Relaxed surfaces of SrAlLiN2 (P21/c)

Miller indices refer to the conventional cell with roughly a = 6.2 Å, b = 7.0 Å, c = 5.9 Å, beta = 90.3°. A slab's termination, or an adsorbate's site, needn't be the most stable one. Unless it was free, the lattice is the bulk crystal's, which may come from another functional.

A (100) slab (16 Al, 16 Li, 32 N and 16 Sr atoms), relaxed in r2SCAN:
80
Lattice="9.3293 0 0 1.7263 9.1682 0 0 0 26.844" pbc="T T F"
Sr 1.931 7.673 8.004
Sr 7.822 8.703 7.957
Sr 5.504 3.126 8.095
Sr 2.254 4.262 8.168
Li 8.823 5.071 8.632
Li 5.306 6.041 8.677
N 6.95 1.575 9.147
N 9.055 7.013 9.101
N 3.386 2.477 9.214
N 9.693 3.266 9.239
N 6.916 4.772 9.184
N 3.427 6.232 9.162
N 6.03 7.84 9.295
N 1.265 0.1 9.375
Li 8.626 0.606 9.686
Li 4.192 0.753 9.703
Al 1.617 1.883 9.801
Al 7.919 3.178 9.798
Al 4.221 7.884 9.846
Al 7.312 6.496 9.864
Al 6.691 1.284 11.046
Li 1.039 4.046 10.956
Li 6.042 4.339 10.97
Al 9.448 7.205 11.028
Al 3.707 2.722 11.103
Al 3.169 5.886 11.087
Li 6.452 8.322 11.212
Li 2.375 8.713 11.165
N 4.899 1.183 11.632
N 7.451 2.972 11.627
N 9.732 9.036 11.56
N 1.919 2.302 11.683
N 1.36 5.89 11.705
N 7.643 6.785 11.678
N 3.942 7.577 11.707
N 4.208 4.403 11.781
Sr 9.094 1.715 13.006
Sr 2.943 0.493 13.142
Sr 8.602 4.982 13.087
Sr 5.426 6.215 13.211
Sr 5.654 2.848 13.601
Sr 2.479 4.08 13.724
Sr 8.138 8.568 13.669
Sr 1.986 7.347 13.806
N 6.873 4.659 15.033
N 7.138 1.485 15.105
N 3.437 2.278 15.136
N 9.721 3.171 15.109
N 9.161 6.761 15.13
N 3.63 6.09 15.186
N 6.182 7.88 15.18
N 1.349 0.027 15.254
Li 8.707 0.351 15.646
Li 4.63 0.743 15.601
Al 7.912 3.176 15.726
Al 7.375 6.34 15.709
Al 1.634 1.858 15.785
Li 5.04 4.724 15.843
Al 4.39 7.78 15.766
Li 10.042 5.017 15.856
Al 3.769 2.567 16.949
Al 6.86 1.178 16.966
Al 3.163 5.884 17.014
Al 9.463 7.18 17.011
Li 6.884 8.308 17.106
Li 2.453 8.453 17.127
N 9.816 8.963 17.437
N 5.05 1.223 17.519
N 4.166 4.291 17.63
N 1.389 5.798 17.573
N 7.695 6.585 17.598
N 2.026 2.05 17.712
N 7.654 2.83 17.65
N 4.133 7.488 17.665
Li 5.776 3.02 18.137
Li 2.258 3.992 18.18
Sr 8.828 4.801 18.645
Sr 5.578 5.938 18.718
Sr 9.15 1.39 18.808
Sr 3.26 0.361 18.858
